Relaxed surfaces of CdRh2O4 (Fd-3m)

Miller indices refer to the conventional cell with roughly a = 8.8 Å. A slab's termination, or an adsorbate's site, needn't be the most stable one. Unless it was free, the lattice is the bulk crystal's, which may come from another functional.

A (100) slab (12 Cd, 48 O and 24 Rh atoms), relaxed in PBEsol:
84
Lattice="8.757 0 0 0 8.757 0 0 0 27.5155" pbc="T T F"
Cd 1.095 7.662 7.702
O 1.951 2.378 8.211
O 0.238 4.19 8.211
O 6.379 6.805 8.21
O 4.567 8.519 8.21
Rh 6.499 0.031 8.353
O 8.52 0.237 8.446
Rh 8.726 2.258 8.353
Rh 2.22 4.309 8.353
O 2.426 6.331 8.446
Rh 4.448 6.537 8.353
O 6.694 2.063 8.469
O 4.252 4.505 8.469
Cd 3.335 1.145 9.259
Cd 7.612 5.423 9.259
O 6.739 0.174 10.32
O 8.582 2.017 10.32
O 2.365 4.55 10.32
O 4.208 6.393 10.32
Rh -0.001 0 10.478
Rh 6.559 2.197 10.473
Rh 4.387 4.371 10.473
Rh 2.19 6.568 10.478
O 0.162 6.729 10.616
O 2.027 8.596 10.616
O 4.541 2.352 10.651
O 6.405 4.215 10.651
Cd 1.095 3.284 11.572
Cd 5.473 7.662 11.579
O 6.396 2.361 12.539
O 4.55 4.207 12.539
O 2.025 6.732 12.496
O 0.164 8.592 12.496
Rh 2.187 0.001 12.656
Rh 4.376 2.19 12.67
Rh 6.57 4.378 12.67
Rh 0.002 6.567 12.656
O 4.209 0.161 12.819
O 2.344 2.026 12.83
O 8.602 4.541 12.83
O 6.737 6.407 12.819
Cd 7.653 1.095 13.758
Cd 3.293 5.473 13.758
O 2.344 0.163 14.686
O 4.209 2.029 14.697
O 6.737 4.539 14.697
O 8.602 6.405 14.686
Rh 4.376 -0.001 14.845
Rh 6.57 6.568 14.845
Rh 2.187 2.188 14.86
Rh 0.002 4.379 14.86
O 0.164 2.354 15.02
O 2.025 4.214 15.02
O 4.55 6.739 14.976
O 6.396 8.585 14.976
Cd 5.473 3.284 15.936
Cd 1.095 7.662 15.943
O 2.027 2.351 16.899
O 0.162 4.217 16.899
O 6.405 6.731 16.864
O 4.541 8.594 16.864
Rh -0.001 2.189 17.037
Rh 2.19 4.378 17.037
Rh 4.387 6.576 17.043
Rh 6.559 8.749 17.043
O 8.582 0.172 17.196
O 6.739 2.015 17.196
O 4.208 4.553 17.196
O 2.365 6.396 17.196
Cd 3.335 1.045 18.256
Cd 7.612 5.523 18.256
O 6.694 0.126 19.046
O 4.252 6.442 19.046
O 8.52 1.952 19.069
O 2.426 4.616 19.069
Rh 6.499 2.158 19.162
Rh 4.448 4.409 19.162
Rh 2.22 6.637 19.162
Rh 8.726 8.688 19.162
O 4.567 2.427 19.306
O 6.379 4.141 19.306
O 0.238 6.756 19.304
O 1.951 8.568 19.304
Cd 1.095 3.284 19.813

A (100) slab (12 Cd, 48 O and 24 Rh atoms), relaxed in PBEsol:
84
Lattice="8.757 0 0 0 8.757 0 0 0 27.5155" pbc="T T F"
Cd 1.095 7.662 7.285
O 1.969 2.4 8.235
O 0.22 4.168 8.235
O 6.357 6.788 8.234
O 4.589 8.537 8.234
Rh 6.533 0.002 8.361
Rh 8.755 2.224 8.361
Rh 2.191 4.344 8.361
Rh 4.414 6.566 8.361
O 8.575 0.182 8.459
O 6.742 2.014 8.477
O 4.204 4.554 8.477
O 2.372 6.386 8.459
Cd 3.317 1.127 9.27
Cd 7.629 5.441 9.27
O 6.747 0.169 10.324
O 8.587 2.01 10.323
O 2.359 4.558 10.323
O 4.2 6.398 10.324
Rh 6.563 2.193 10.472
Rh 4.383 4.374 10.472
Rh 2.179 6.578 10.478
Rh 0.01 8.747 10.478
O 4.544 2.354 10.645
O 6.403 4.213 10.645
O 0.162 6.73 10.63
O 2.027 8.595 10.63
Cd 1.095 3.284 11.576
Cd 5.473 7.662 11.581
O 6.396 2.361 12.531
O 4.55 4.207 12.531
O 2.024 6.733 12.513
O 0.165 8.592 12.513
Rh 2.188 0 12.662
Rh 4.377 2.189 12.665
Rh 6.569 4.378 12.665
Rh 0.001 6.568 12.662
O 4.212 0.16 12.822
O 2.347 2.025 12.825
O 8.599 4.542 12.825
O 6.734 6.407 12.822
Cd 7.652 1.095 13.758
Cd 3.294 5.473 13.758
O 2.347 0.164 14.69
O 4.212 2.029 14.694
O 6.734 4.539 14.694
O 8.599 6.404 14.69
Rh 4.377 0 14.85
Rh 6.569 6.568 14.85
Rh 2.188 2.189 14.854
Rh 0.001 4.378 14.854
O 0.165 2.354 15.003
O 2.024 4.213 15.003
O 4.55 6.739 14.984
O 6.396 8.585 14.984
Cd 5.473 3.284 15.934
Cd 1.095 7.662 15.939
O 2.027 2.351 16.885
O 0.162 4.217 16.885
O 6.403 6.733 16.871
O 4.544 8.592 16.871
Rh 0.01 2.2 17.037
Rh 2.179 4.368 17.037
Rh 4.383 6.572 17.044
Rh 6.563 8.753 17.044
O 8.587 0.179 17.192
O 6.747 2.02 17.192
O 4.2 4.548 17.192
O 2.359 6.388 17.192
Cd 3.317 1.062 18.245
Cd 7.629 5.506 18.245
O 6.742 0.175 19.038
O 4.204 6.393 19.038
O 8.575 2.008 19.056
O 2.372 4.56 19.056
Rh 6.533 2.187 19.155
Rh 4.414 4.38 19.155
Rh 2.191 6.603 19.155
Rh 8.755 8.722 19.155
O 4.589 2.409 19.282
O 6.357 4.158 19.282
O 0.22 6.779 19.281
O 1.969 8.546 19.281
Cd 1.095 3.284 20.231

A (100) slab (6 Cd, 24 O and 12 Rh atoms), relaxed in PBEsol with the first 14 atoms held:
42
Lattice="6.1921 0 0 0 6.1921 0 0 0 26.5829" pbc="T T F"
Cd 4.644 3.096 11.568
O 0.229 0 12.501
O 2.867 0 12.501
Rh 1.548 1.548 12.663
Rh 1.548 4.644 12.663
O 0.229 3.096 12.825
O 2.867 3.096 12.825
Cd 4.644 0 13.758
O 1.548 1.777 14.69
O 1.548 4.415 14.69
Rh 0 3.096 14.852
Rh 3.096 3.096 14.852
O 4.644 1.777 15.014
O 4.644 4.415 15.014
Cd 1.548 0 7.148
O 3.392 3.096 8.204
O 5.897 3.096 8.204
Rh 4.644 1.586 8.326
Rh 4.644 4.606 8.326
O 3.325 0 8.45
O 5.963 0 8.45
Cd 1.548 3.096 9.286
O 4.644 1.301 10.304
O 4.644 4.891 10.304
Rh 0.009 0 10.464
Rh 3.087 0 10.464
O 1.548 1.316 10.631
O 1.548 4.877 10.631
Cd 1.548 0 15.945
O 3.317 3.096 16.88
O 5.972 3.096 16.88
Rh 4.644 1.562 17.056
Rh 4.644 4.63 17.056
O 3.343 0 17.191
O 5.946 0 17.191
Cd 1.548 3.096 18.292
O 4.644 1.264 19.046
O 4.644 4.928 19.046
Rh 0.008 0 19.15
Rh 3.088 0 19.15
O 1.548 1.228 19.283
O 1.548 4.964 19.283

A (111) slab (12 Cd, 48 O and 24 Rh atoms), relaxed in PBEsol:
84
Lattice="6.1921 0 0 0 10.7251 0 0 0 29.5475" pbc="T T F"
Rh 4.644 2.626 7.206
Cd 1.548 4.518 8.232
Cd 4.644 9.774 8.223
O 4.644 1.146 8.545
O 3.321 3.435 8.521
O 5.967 3.435 8.521
O 1.548 0.872 8.733
O 4.644 6.285 8.747
O 1.548 6.49 8.725
O 0.197 8.84 8.73
O 2.899 8.84 8.73
Rh 0.015 1.773 9.697
Rh 3.081 1.773 9.697
Rh 4.644 4.488 9.686
Rh 0 7.162 9.726
Rh 3.096 7.162 9.726
Rh 1.548 9.832 9.728
O 4.644 2.686 10.675
O 1.548 8.045 10.751
O 0.219 0.153 10.888
O 2.877 0.153 10.888
O 1.548 2.406 10.868
O 3.336 5.478 10.874
O 5.953 5.478 10.874
O 4.644 7.793 10.902
Cd 1.548 4.469 11.615
Cd 4.644 9.836 11.625
Rh 1.548 0.897 12.248
Rh 4.644 6.254 12.24
Cd 4.644 2.678 12.842
Cd 1.548 8.048 12.902
O 0.227 1.659 13.603
O 2.869 1.659 13.603
O 4.644 4.727 13.595
O 3.33 7.013 13.603
O 5.958 7.013 13.603
O 1.548 10.106 13.611
O 1.548 4.464 13.785
O 4.644 9.836 13.797
Rh 3.098 0.006 14.779
Rh 6.19 0.006 14.779
Rh 1.548 2.681 14.774
Rh 3.098 5.356 14.768
Rh 6.19 5.356 14.768
Rh 4.644 8.044 14.774
O 1.548 0.899 15.763
O 4.644 6.251 15.751
O 0.227 3.704 15.944
O 2.869 3.704 15.944
O 1.548 5.982 15.936
O 3.33 9.075 15.945
O 5.958 9.075 15.945
O 4.644 0.635 15.953
Cd 1.548 8.04 16.646
Cd 4.644 2.684 16.705
Rh 1.548 4.465 17.3
Rh 4.644 9.833 17.307
Cd 1.548 0.893 17.932
Cd 4.644 6.251 17.923
O 4.644 8.294 18.646
O 1.548 2.957 18.68
O 0.219 5.21 18.659
O 2.877 5.21 18.659
O 3.336 10.609 18.674
O 5.953 10.609 18.674
O 1.548 8.042 18.797
O 4.644 2.677 18.872
Rh 1.548 6.256 19.82
Rh 0 8.926 19.822
Rh 3.096 8.926 19.822
Rh 4.644 0.875 19.862
Rh 0.015 3.589 19.851
Rh 3.081 3.589 19.851
O 1.548 4.491 20.815
O 0.197 7.247 20.817
O 2.899 7.247 20.817
O 1.548 9.597 20.823
O 4.644 9.802 20.801
O 3.321 1.927 21.026
O 5.967 1.927 21.026
O 4.644 4.216 21.002
Cd 1.548 0.845 21.316
Cd 4.644 6.314 21.325
Rh 4.644 2.737 22.342

A (311) slab (16 Cd, 64 O and 32 Rh atoms), relaxed in PBEsol:
112
Lattice="10.7251 0 0 3.575 11.857 0 0 0 24.9413" pbc="T T F"
O 7.351 1.187 7.663
O 9.931 9.764 7.67
O 7.064 4.688 7.888
O 7.759 7.028 7.906
O 2.724 7.288 7.935
O 0.966 1.289 7.958
O 1.821 4.286 7.972
Cd 9.578 1.786 8.117
Cd 11.418 8.056 8.109
O 3.591 10.234 8.134
Rh 5.994 6.278 8.209
Rh 10.91 11.263 8.273
Rh 2.493 2.445 8.497
Rh 8.772 5.449 8.545
Rh 3.331 5.459 8.516
Rh 4.239 8.413 8.587
Rh 5.201 11.379 8.557
Cd 6.2 2.78 8.671
Cd 8.115 9.082 8.716
O 3.218 0.648 8.914
O 4.122 3.589 9.112
O 9.758 3.752 9.214
O 10.529 6.316 9.24
O 5.958 9.529 9.174
O 4.609 6.663 9.406
O 8.784 0.27 9.506
O 11.633 9.735 9.524
Rh 11.536 4.614 9.737
Rh 13.39 10.506 9.959
O 1.857 2.959 10.283
O 2.564 5.388 10.365
O 4.489 11.312 10.392
O 8.333 5.595 10.45
O 3.718 8.865 10.469
Cd 4.419 0.278 10.646
O 7.229 2.627 10.701
O 9.08 8.623 10.753
O 10.034 11.505 10.785
Cd 6.285 6.189 10.92
Rh 3.532 3.786 11.093
Rh 8.895 3.764 11.092
Rh 9.836 6.766 11.127
Rh 7.981 0.795 11.227
Rh 5.398 9.686 11.161
Rh 10.71 9.732 11.261
Cd 0.831 1.387 11.398
O 10.549 4.888 11.514
Cd 2.691 7.243 11.544
O 12.367 10.841 11.725
O 9.526 1.99 11.838
O 4.464 2.163 11.836
O 5.175 4.649 11.938
O 11.367 7.88 11.892
O 7.063 10.535 11.893
O 6.28 8.054 11.997
Rh 6.223 2.965 12.441
Rh 8.077 8.892 12.5
O 8.02 3.803 12.944
O 7.237 1.322 13.048
O 2.933 3.977 13.049
O 9.125 7.208 13.003
O 9.836 9.694 13.105
O 4.774 9.867 13.104
O 1.933 1.016 13.216
Cd 11.609 4.614 13.397
O 3.751 6.969 13.428
Cd 13.469 10.47 13.543
Rh 3.59 2.125 13.681
Rh 6.319 11.062 13.714
Rh 8.902 2.171 13.781
Rh 4.464 5.091 13.814
Rh 5.405 8.093 13.849
Rh 10.769 8.071 13.849
Cd 8.015 5.668 14.021
O 4.266 0.352 14.157
O 5.22 3.234 14.189
O 7.071 9.23 14.24
Cd 9.881 11.579 14.295
O 9.811 0.545 14.549
O 10.582 2.992 14.472
O 5.967 6.262 14.491
O 11.736 6.469 14.576
O 12.443 8.898 14.659
Rh 0.91 1.351 14.983
Rh 2.764 7.243 15.205
O 2.668 2.122 15.417
O 5.516 11.587 15.435
O 9.691 5.194 15.536
O 3.771 5.541 15.702
O 4.542 8.105 15.728
O 8.342 2.328 15.768
O 10.178 8.268 15.829
O 11.082 11.209 16.027
Cd 6.185 2.775 16.225
Cd 8.1 9.077 16.27
Rh 9.099 0.478 16.384
Rh 10.061 3.444 16.354
Rh 5.528 6.408 16.396
Rh 10.969 6.398 16.425
Rh 11.808 9.412 16.444
Rh 3.39 0.594 16.668
Rh 8.306 5.579 16.733
O 10.709 1.623 16.808
Cd 2.882 3.801 16.832
Cd 4.722 10.071 16.824
O 11.576 4.569 17.007
O 6.541 4.829 17.035
O 12.479 7.571 16.969
O 13.334 10.568 16.984
O 7.236 7.169 17.054
O 4.369 2.093 17.271
O 6.949 10.67 17.278

A (211) slab (12 Cd, 48 O and 24 Rh atoms), relaxed in PBEsol:
84
Lattice="6.1921 0 0 0 15.1675 0 0 0 25.1051" pbc="T T F"
O 5.111 5.319 7.277
Rh 5.773 3.645 7.722
O 0.006 14.094 7.655
O 2.922 14.082 7.654
Rh 4.468 6.885 8.131
Rh 1.47 15.163 8.142
Cd 2.249 5.632 8.215
O 1.388 3.707 8.254
O 1.52 11.733 8.266
O 4.613 11.554 8.382
Cd 1.687 9.675 8.562
O 0.132 1.621 8.674
O 2.69 1.354 8.942
O 3.464 8.595 9.004
Rh 3.063 12.721 8.987
Rh 6.145 12.711 8.972
O 6.053 8.766 9.123
Cd 4.613 0.702 9.643
O 1.481 13.9 9.659
Rh 1.49 2.609 9.841
Rh 4.673 10.088 9.789
Cd 4.614 4.246 9.931
O 4.614 13.663 9.934
O 4.666 6.517 10.069
O 1.561 6.406 10.191
O 3.311 11.414 10.599
O 5.935 11.441 10.623
Rh 0.014 7.588 10.752
Rh 3.118 7.576 10.782
O 2.823 3.72 10.934
O 0.248 3.748 10.986
O 4.668 8.759 11.355
O 1.529 1.575 11.63
O 1.555 8.599 11.633
Rh 4.622 12.601 11.643
Rh 1.547 5.08 11.73
Cd 1.531 10.779 11.685
Cd 1.549 14.599 11.721
O 4.647 1.371 11.852
O 0.221 6.446 12.446
Rh 3.088 2.523 12.544
O 2.86 6.472 12.467
Rh 6.184 2.532 12.561
O 5.956 13.752 12.638
O 3.317 13.777 12.659
O 1.551 3.685 13.253
Cd 4.645 5.625 13.384
Cd 4.627 9.444 13.42
Rh 4.643 15.143 13.375
O 4.625 3.481 13.475
Rh 1.526 7.623 13.462
O 4.651 11.625 13.472
O 1.572 11.465 13.75
O 3.344 1.308 14.119
O 5.919 1.336 14.171
Rh 0.022 12.647 14.323
Rh 3.111 12.635 14.353
O 0.214 8.809 14.506
O 2.839 8.782 14.482
O 4.657 13.817 14.914
O 1.57 13.706 15.036
Cd 1.518 0.81 15.174
O 1.518 6.56 15.171
Rh 4.586 2.447 15.264
Rh 1.577 10.135 15.316
O 4.577 6.323 15.446
Cd 1.517 4.354 15.462
O 2.957 11.458 15.982
Rh 3.049 7.513 16.133
Rh 6.159 7.503 16.118
O 0.368 11.628 16.101
O 5.786 3.702 16.163
O 3.228 3.435 16.431
Cd 4.783 10.548 16.543
O 1.517 8.669 16.723
O 4.617 8.491 16.839
O 4.484 1.349 16.851
Cd 5.345 14.591 16.89
Rh 4.566 5.06 16.963
Rh 1.372 13.339 16.974
Rh 2.677 1.411 17.383
O 3.102 6.129 17.45
O 6.019 6.141 17.451
O 2.015 14.904 17.828
